Relaxed structures: I4/mcm Hf2Si(001) on Fm-3m KBr(100)

1 cell of Hf2Si(001) on 2 of KBr(100), with [010] along [001]; the film is strained by +0.1% and +0.1% in the plane and +0.1% along its normal. The learned potential PET-MAD placed the film on the substrate, for up to three pairs of terminations. DFT then relaxed up to 6 Å on each side of the interface, with the rest of the substrate held and the rest of the film rigid, and the same atoms of each slab alone.

The interface (12 Br, 20 Hf, 12 K and 10 Si atoms), relaxed in r2SCAN+rVV10:
54
Lattice="4.6282 4.6282 0 -4.6282 4.6282 0 0 0 44.8" pbc="T T F"
K -2.313 2.314 6.916
Br 0 4.626 6.899
K -2.313 6.942 6.916
Br 0 9.254 6.899
Br 2.309 2.313 10.181
K -4.617 4.636 10.17
K 0.012 4.636 10.17
Br 2.309 6.941 10.181
Br 0 0 13.451
K -2.314 2.314 13.451
K 2.314 2.314 13.451
Br 0 4.628 13.451
K 0 0 16.723
Br -2.314 2.314 16.723
Br 2.314 2.314 16.723
K 0 4.628 16.723
K 2.274 2.374 19.98
Br -4.604 4.629 19.99
Br -0.099 4.635 19.988
K 2.279 6.88 19.988
Br 2.242 2.599 23.115
K -4.478 4.602 23.299
K -0.3 4.598 23.299
Br 2.232 6.698 24.294
Hf 2.229 2.336 26.409
Hf -2.399 4.08 26.578
Hf 0.728 5.5 26.583
Hf 3.732 5.501 26.581
Si -0.064 3.187 27.693
Si -0.106 7.816 27.691
Hf 0.774 0.87 29.025
Hf 2.229 4.032 29.009
Hf -0.944 5.499 29.024
Hf 2.229 6.957 28.976
Si -0.086 3.18 30.329
Si -0.085 7.808 30.329
Hf 2.228 2.31 31.62
Hf -2.399 4.042 31.62
Hf 0.781 5.489 31.621
Hf 3.677 5.489 31.619
Si -0.086 3.175 32.91
Si -0.086 7.804 32.909
Hf 0.784 0.861 34.218
Hf 2.227 4.046 34.216
Hf -0.958 5.491 34.217
Hf 2.228 6.932 34.219
Si -0.087 3.176 35.492
Si -0.088 7.804 35.491
Hf -0.853 0.862 36.803
Hf 2.226 2.411 36.802
Hf -2.402 3.937 36.804
Hf 0.679 5.492 36.8
Si -0.084 3.177 37.938
Si -0.089 7.805 37.94

The strained slab of I4/mcm Hf2Si(001) alone (20 Hf and 10 Si atoms), relaxed in r2SCAN+rVV10:
30
Lattice="4.6282 4.6282 0 -4.6282 4.6282 0 0 0 25.6" pbc="T T F"
Hf 2.225 2.354 7.097
Hf -2.403 4.028 7.097
Hf 0.749 5.504 7.097
Hf 3.701 5.504 7.097
Si -0.089 3.19 8.264
Si -0.089 7.819 8.264
Hf 0.771 0.876 9.579
Hf 2.225 4.05 9.579
Hf -0.949 5.505 9.579
Hf 2.225 6.959 9.58
Si -0.089 3.191 10.901
Si -0.089 7.818 10.902
Hf 2.224 2.325 12.182
Hf -2.403 4.057 12.182
Hf 0.778 5.504 12.183
Hf 3.673 5.504 12.182
Si -0.089 3.189 13.473
Si -0.089 7.819 13.472
Hf 0.781 0.876 14.78
Hf 2.223 4.061 14.778
Hf -0.962 5.506 14.78
Hf 2.224 6.947 14.782
Si -0.09 3.192 16.054
Si -0.091 7.819 16.053
Hf -0.857 0.877 17.366
Hf 2.223 2.426 17.364
Hf -2.405 3.952 17.367
Hf 0.676 5.507 17.362
Si -0.087 3.192 18.5
Si -0.093 7.82 18.503

The interface (12 Br, 20 Hf, 12 K and 10 Si atoms), relaxed in r2SCAN+rVV10:
54
Lattice="4.6282 4.6282 0 -4.6282 4.6282 0 0 0 46.08" pbc="T T F"
K -2.313 2.314 7.107
Br 0 4.626 7.09
K -2.313 6.942 7.107
Br 0 9.254 7.09
Br 2.309 2.313 10.371
K -4.617 4.636 10.361
K 0.012 4.636 10.361
Br 2.309 6.941 10.371
Br 0 0 13.641
K -2.314 2.314 13.641
K 2.314 2.314 13.641
Br 0 4.628 13.641
K 0 0 16.914
Br -2.314 2.314 16.914
Br 2.314 2.314 16.914
K 0 4.628 16.914
K -2.282 2.313 20.094
K -2.263 6.944 20.181
Br -4.585 4.637 20.264
Br 0.04 4.62 20.281
Br -2.271 2.309 23.165
K -4.493 4.656 23.754
K 0.115 4.538 23.879
Br -2.15 6.937 24.912
Si -1.472 1.661 26.381
Hf 0.928 2.441 27.469
Hf -2.217 3.972 27.602
Hf 0.915 5.459 27.64
Hf -0.582 8.6 27.569
Si -1.373 1.658 28.8
Si -1.398 6.287 28.781
Hf -0.529 3.965 30.072
Hf 2.375 3.97 30.064
Hf -3.705 5.427 30.068
Hf 0.928 7.151 30.076
Si -1.387 1.654 31.41
Si -1.394 6.286 31.392
Hf 0.923 2.525 32.671
Hf -2.257 3.972 32.671
Hf 0.922 5.421 32.671
Hf -0.524 8.6 32.672
Si -1.389 1.658 33.942
Si -1.39 6.286 33.977
Hf -0.523 3.977 35.273
Hf 2.369 3.968 35.274
Hf -3.699 5.419 35.273
Hf 0.917 7.154 35.271
Si -1.393 1.657 36.513
Si -1.391 6.288 36.578
Hf 0.896 2.442 37.772
Hf -2.176 3.949 37.77
Hf 0.943 5.497 37.768
Hf -0.6 8.628 37.77
Si -1.396 1.661 38.983

The strained slab of I4/mcm Hf2Si(001) alone (20 Hf and 10 Si atoms), relaxed in r2SCAN+rVV10:
30
Lattice="4.6282 4.6282 0 -4.6282 4.6282 0 0 0 25.92" pbc="T T F"
Si -1.367 1.64 6.654
Hf 0.943 2.456 7.865
Hf -2.183 3.95 7.865
Hf 0.951 5.452 7.866
Hf -0.55 8.586 7.866
Si -1.367 6.268 9.038
Si -1.367 1.64 9.088
Hf -0.506 3.954 10.351
Hf 2.401 3.954 10.351
Hf -3.681 5.407 10.351
Hf 0.947 7.129 10.351
Si -1.367 1.64 11.691
Si -1.367 6.268 11.674
Hf 0.947 2.507 12.959
Hf -2.233 3.954 12.959
Hf 0.946 5.403 12.959
Hf -0.5 8.581 12.96
Si -1.365 1.639 14.23
Si -1.366 6.268 14.265
Hf 2.393 3.95 15.561
Hf -0.499 3.959 15.56
Hf -3.675 5.401 15.561
Hf 0.941 7.136 15.558
Si -1.369 1.639 16.801
Si -1.367 6.27 16.866
Hf 0.92 2.424 18.059
Hf -2.152 3.931 18.057
Hf 0.967 5.479 18.055
Hf -0.577 8.61 18.057
Si -1.372 1.643 19.27

The interface (12 Br, 20 Hf, 12 K and 10 Si atoms), relaxed in r2SCAN+rVV10:
54
Lattice="4.6282 4.6282 0 -4.6282 4.6282 0 0 0 44.8" pbc="T T F"
K -2.313 2.314 6.973
Br 0 4.626 6.956
K -2.313 6.942 6.973
Br 0 9.254 6.956
Br 2.309 2.313 10.237
K -4.617 4.636 10.227
K 0.012 4.636 10.227
Br 2.309 6.941 10.237
Br 0 0 13.507
K -2.314 2.314 13.507
K 2.314 2.314 13.507
Br 0 4.628 13.507
K 0 0 16.78
Br -2.314 2.314 16.78
Br 2.314 2.314 16.78
K 0 4.628 16.78
K -2.291 2.3 20.058
Br 0.017 4.62 20.064
K -2.303 6.928 20.06
Br 0.017 9.236 20.064
Br -2.261 2.289 23.326
K -4.594 4.595 23.34
K 0.033 4.612 23.341
Br -2.303 6.918 23.33
Si -2.246 4.59 26.437
Si 2.382 4.591 26.437
Hf -1.464 2.276 27.576
Hf 1.603 2.276 27.574
Hf 0.069 5.38 27.602
Hf 0.069 8.43 27.602
Si -2.245 4.591 28.87
Si 2.383 4.591 28.87
Hf 0.069 0.829 30.143
Hf 0.069 3.724 30.143
Hf -1.379 6.905 30.142
Hf 1.517 6.905 30.142
Si -2.244 4.59 31.473
Si 2.383 4.591 31.473
Hf -1.378 2.276 32.73
Hf 1.518 2.276 32.729
Hf 0.069 5.458 32.73
Hf 0.068 8.354 32.729
Si -2.243 4.59 34.027
Si 2.384 4.59 34.028
Hf 0.068 0.823 35.335
Hf 0.07 3.731 35.337
Hf -1.385 6.904 35.337
Hf 1.522 6.906 35.337
Si -2.246 4.589 36.593
Si 2.383 4.591 36.592
Hf -1.433 2.274 37.809
Hf 1.569 2.277 37.808
Hf 0.07 5.403 37.811
Hf 0.068 8.408 37.809

The strained slab of I4/mcm Hf2Si(001) alone (20 Hf and 10 Si atoms), relaxed in r2SCAN+rVV10:
30
Lattice="4.6282 4.6282 0 -4.6282 4.6282 0 0 0 25.6" pbc="T T F"
Si -2.249 4.592 7.12
Si 2.379 4.591 7.12
Hf -1.464 2.277 8.277
Hf 1.594 2.277 8.278
Hf 0.065 5.376 8.277
Hf 0.065 8.435 8.276
Si -2.249 4.591 9.549
Si 2.379 4.591 9.549
Hf 0.065 0.829 10.822
Hf 0.065 3.725 10.822
Hf -1.383 6.905 10.822
Hf 1.513 6.905 10.822
Si -2.249 4.591 12.155
Si 2.378 4.591 12.154
Hf -1.383 2.276 13.414
Hf 1.513 2.277 13.413
Hf 0.065 5.458 13.413
Hf 0.064 8.354 13.413
Si -2.248 4.591 14.71
Si 2.38 4.59 14.711
Hf 0.064 0.823 16.019
Hf 0.065 3.731 16.02
Hf -1.389 6.905 16.021
Hf 1.518 6.907 16.02
Si -2.25 4.59 17.277
Si 2.378 4.591 17.275
Hf -1.437 2.275 18.493
Hf 1.564 2.278 18.492
Hf 0.065 5.403 18.494
Hf 0.063 8.408 18.493
